Relaxed point defects in MgCuInTe3 (I-42d)

Each is one defect in a periodic cell, named by the atoms that it adds and removes. Nearby atoms may have rearranged, and its site needn't be the most stable one. Unless it was free, the lattice is the bulk crystal's, which may come from another functional.

One Te vacancy (Cu16In16Mg16Te47), relaxed in HSE06:
95
Lattice="0 -12.6333 0 -12.6333 6.3167 0 3.1583 -3.1583 -19.017" pbc="T T T"
Mg -9.425 -9.481 -18.954
Mg -3.207 -9.458 -18.99
Mg -6.389 0.172 -18.855
Te 1.593 -14.148 -17.377
Te -1.673 -11.113 -17.358
Te 1.68 -7.772 -17.356
Te -7.968 -4.802 -17.367
Te -1.666 -4.794 -17.392
Te -4.704 -1.472 -17.357
Te -4.676 -7.788 -17.321
Te -7.888 1.792 -17.079
Cu -9.92 -5.913 -16.157
In -0.035 -9.412 -15.831
Cu -3.163 -6.267 -15.834
In -6.31 -3.154 -15.775
In -0.075 -3.142 -15.793
Cu -3.203 0.034 -15.822
Cu -9.404 0.057 -15.837
In -6.346 -8.997 -15.33
Te -4.6 -11.02 -14.261
Te -1.798 -7.893 -14.265
Te -4.598 -4.772 -14.269
Te 1.663 -4.796 -14.304
Te -8.084 -1.577 -14.263
Te -1.834 -1.58 -14.263
Te 1.66 -10.996 -14.222
In -6.341 -6.794 -13.192
In -6.31 -0.003 -12.75
In -0.08 -12.649 -12.73
Cu -3.159 -9.525 -12.699
In -0.033 -6.38 -12.695
Cu -9.404 -3.215 -12.694
Cu -3.207 -3.194 -12.707
Cu -9.919 2.76 -12.37
Te -7.883 -4.95 -11.448
Te -4.673 -8.01 -11.205
Te 1.678 -8.021 -11.169
Te -1.676 -4.682 -11.17
Te -4.703 -1.684 -11.169
Te -7.969 1.645 -11.158
Te 1.595 -14.272 -11.149
Te -1.668 -10.996 -11.132
Mg -6.384 -3.332 -9.671
Mg -9.424 -6.305 -9.571
Mg -6.305 -9.46 -9.506
Mg 0.001 -9.488 -9.485
Mg -3.205 -6.341 -9.537
Mg -0.035 -3.187 -9.488
Mg -9.473 -0.034 -9.497
Mg -3.198 -0.028 -9.501
Te -7.832 -7.818 -7.853
Te -1.529 -7.819 -7.853
Te -11.102 -4.839 -7.868
Te -4.848 -4.836 -7.87
Te -7.79 -1.593 -7.92
Te -1.523 -1.51 -7.841
Te -11.142 1.474 -7.848
Te -4.844 1.484 -7.839
Cu 0.001 -12.633 -6.314
In -3.185 -9.479 -6.296
Cu -6.336 -6.319 -6.293
Cu -0.029 -6.325 -6.29
In -9.478 -3.154 -6.3
In -3.194 -3.172 -6.308
Cu -6.35 -0.049 -6.32
In -9.493 3.155 -6.308
Te -1.579 -11.218 -4.767
Te -4.753 -1.418 -4.75
Te -7.917 1.399 -4.771
Te -11.067 4.903 -4.761
Te -4.765 -7.731 -4.746
Te -7.906 -4.901 -4.747
Te -1.599 -4.899 -4.746
Te -11.063 -1.4 -4.748
In -6.36 -9.476 -3.206
In -0.009 -9.473 -3.21
Cu -9.491 -6.316 -3.218
Cu -3.188 -6.309 -3.212
In -6.335 -3.152 -3.194
In -0.011 -3.15 -3.199
Cu -9.511 0.048 -3.19
Cu -3.156 0.001 -3.223
Te -1.66 -7.795 -1.666
Te -10.986 -4.816 -1.658
Te -8.004 -1.48 -1.663
Te -4.677 1.502 -1.679
Te -8.009 -7.807 -1.642
Te -4.68 -4.814 -1.641
Te -1.635 -1.463 -1.641
Te -10.952 1.595 -1.592
Mg -3.195 -9.449 -0.031
Mg 0.003 -6.283 -0.014
Mg -9.464 -3.173 -0.002
Mg -3.151 -3.139 -0.017
Mg -6.353 0.031 -0.007
